Relaxed crystal structures

Tb2Au2Sn (P4/mbm), relaxed in r2SCAN:
{"group": "P4/mbm", "cell": {"a": 7.871, "c": 3.786}, "sites": [["Tb", "4g", 0.1706, 0.6706, 0], ["Au", "4h", 0.3728, 0.8728, 0.5], ["Sn", "2b", 0, 0, 0.5]]}

Li2AuSn (F-43m), relaxed in r2SCAN:
{"group": "F-43m", "cell": {"a": 6.478}, "sites": [["Sn", "4a", 0, 0, 0], ["Au", "4c", 0.25, 0.25, 0.25], ["Li", "4b", 0.5, 0.5, 0.5], ["Li", "4d", 0.75, 0.75, 0.75]]}

Li2AuSn (F-43m), relaxed in PBEsol:
{"group": "F-43m", "cell": {"a": 6.438}, "sites": [["Sn", "4a", 0, 0, 0], ["Au", "4c", 0.25, 0.25, 0.25], ["Li", "4b", 0.5, 0.5, 0.5], ["Li", "4d", 0.75, 0.75, 0.75]]}

LiAuSn (P63/mmc), relaxed in r2SCAN:
{"group": "P6_3/mmc", "cell": {"a": 4.715, "c": 6.021}, "sites": [["Li", "2a", 0, 0, 0], ["Au", "2c", "1/3", "2/3", 0.25], ["Sn", "2d", "1/3", "2/3", 0.75]]}

Li3Au2Sn2 (P-4m2), relaxed in r2SCAN:
{"group": "P-4m2", "cell": {"a": 4.506, "c": 6.476}, "sites": [["Au", "1a", 0, 0, 0], ["Au", "1c", 0.5, 0.5, 0.5], ["Sn", "2g", 0, 0.5, 0.2394], ["Li", "1d", 0, 0, 0.5], ["Li", "2g", 0, 0.5, 0.7679]]}

Na2LiAu2Sn2 (P-4m2), relaxed in r2SCAN:
{"group": "P-4m2", "cell": {"a": 4.707, "c": 6.709}, "sites": [["Au", "1a", 0, 0, 0], ["Au", "1c", 0.5, 0.5, 0.5], ["Sn", "2g", 0, 0.5, 0.2486], ["Li", "1d", 0, 0, 0.5], ["Na", "2g", 0, 0.5, 0.7677]]}

Li2AuSn2 (I41/amd), relaxed in r2SCAN:
{"group": "I4_1/amd", "origin": 1, "cell": {"a": 4.388, "c": 22.216}, "sites": [["Au", "4a", 0, 0, 0], ["Sn", "8e", 0, 0, 0.1739], ["Li", "8e", 0, 0, 0.3239]]}

Li2Au2SnSb (P-4m2), relaxed in PBEsol:
{"group": "P-4m2", "cell": {"a": 4.45, "c": 6.291}, "sites": [["Sn", "1a", 0, 0, 0], ["Sb", "1c", 0.5, 0.5, 0.5], ["Au", "2g", 0, 0.5, 0.2505], ["Li", "1d", 0, 0, 0.5], ["Li", "1b", 0.5, 0.5, 0]]}

LiMgAu2Sn2 (P-4m2), relaxed in PBEsol:
{"group": "P-4m2", "cell": {"a": 4.496, "c": 6.38}, "sites": [["Sn", "1a", 0, 0, 0], ["Sn", "1c", 0.5, 0.5, 0.5], ["Au", "2g", 0, 0.5, 0.2507], ["Li", "1d", 0, 0, 0.5], ["Mg", "1b", 0.5, 0.5, 0]]}

Li4Au2InSn (P4/mmm), relaxed in r2SCAN:
{"group": "P4/mmm", "cell": {"a": 4.593, "c": 6.217}, "sites": [["Sn", "1a", 0, 0, 0], ["In", "1d", 0.5, 0.5, 0.5], ["Au", "1b", 0, 0, 0.5], ["Au", "1c", 0.5, 0.5, 0], ["Li", "4i", 0, 0.5, 0.2469]]}
